Relaxed crystal structures

Mg2Zn3Se5 (I-4m2), relaxed in r2SCAN:
{"group": "I-4m2", "cell": {"a": 4.077, "c": 29.02}, "sites": [["Zn", "2a", 0, 0, 0], ["Mg", "4e", 0, 0, 0.3989], ["Zn", "4e", 0, 0, 0.2022], ["Se", "4f", 0, 0.5, 0.048], ["Se", "4f", 0, 0.5, 0.6543], ["Se", "2c", 0, 0.5, 0.25]]}

Mg2Ga2Se5 (Imm2), relaxed in r2SCAN:
{"group": "Imm2", "cell": {"a": 3.949, "b": 19.87, "c": 5.995}, "sites": [["Ga", "4d", 0, 0.4098, 0], ["Mg", "4d", 0, 0.1951, 0.9985], ["Se", "2b", 0, 0.5, 0.7479], ["Se", "4d", 0, 0.0933, 0.7425], ["Se", "4d", 0, 0.3055, 0.7697]]}

Mg2Zn3Se5 (R3m), relaxed in r2SCAN:
{"group": "R3m", "cell": {"a": 4.078, "c": 50.194}, "sites": [["Zn", "3a", 0, 0, 0], ["Zn", "3a", 0, 0, 0.3977], ["Zn", "3a", 0, 0, 0.7955], ["Mg", "3a", 0, 0, 0.1961], ["Mg", "3a", 0, 0, 0.5994], ["Se", "3a", 0, 0, 0.0488], ["Se", "3a", 0, 0, 0.4466], ["Se", "3a", 0, 0, 0.8444], ["Se", "3a", 0, 0, 0.2474], ["Se", "3a", 0, 0, 0.6508]]}

Mg2Zn3Se5 (R3m), relaxed in PBE:
{"group": "R3m", "cell": {"a": 4.122, "c": 50.7}, "sites": [["Zn", "3a", 0, 0, 0], ["Zn", "3a", 0, 0, 0.3979], ["Zn", "3a", 0, 0, 0.7959], ["Mg", "3a", 0, 0, 0.1964], ["Mg", "3a", 0, 0, 0.5995], ["Se", "3a", 0, 0, 0.0489], ["Se", "3a", 0, 0, 0.4468], ["Se", "3a", 0, 0, 0.8448], ["Se", "3a", 0, 0, 0.2476], ["Se", "3a", 0, 0, 0.6508]]}
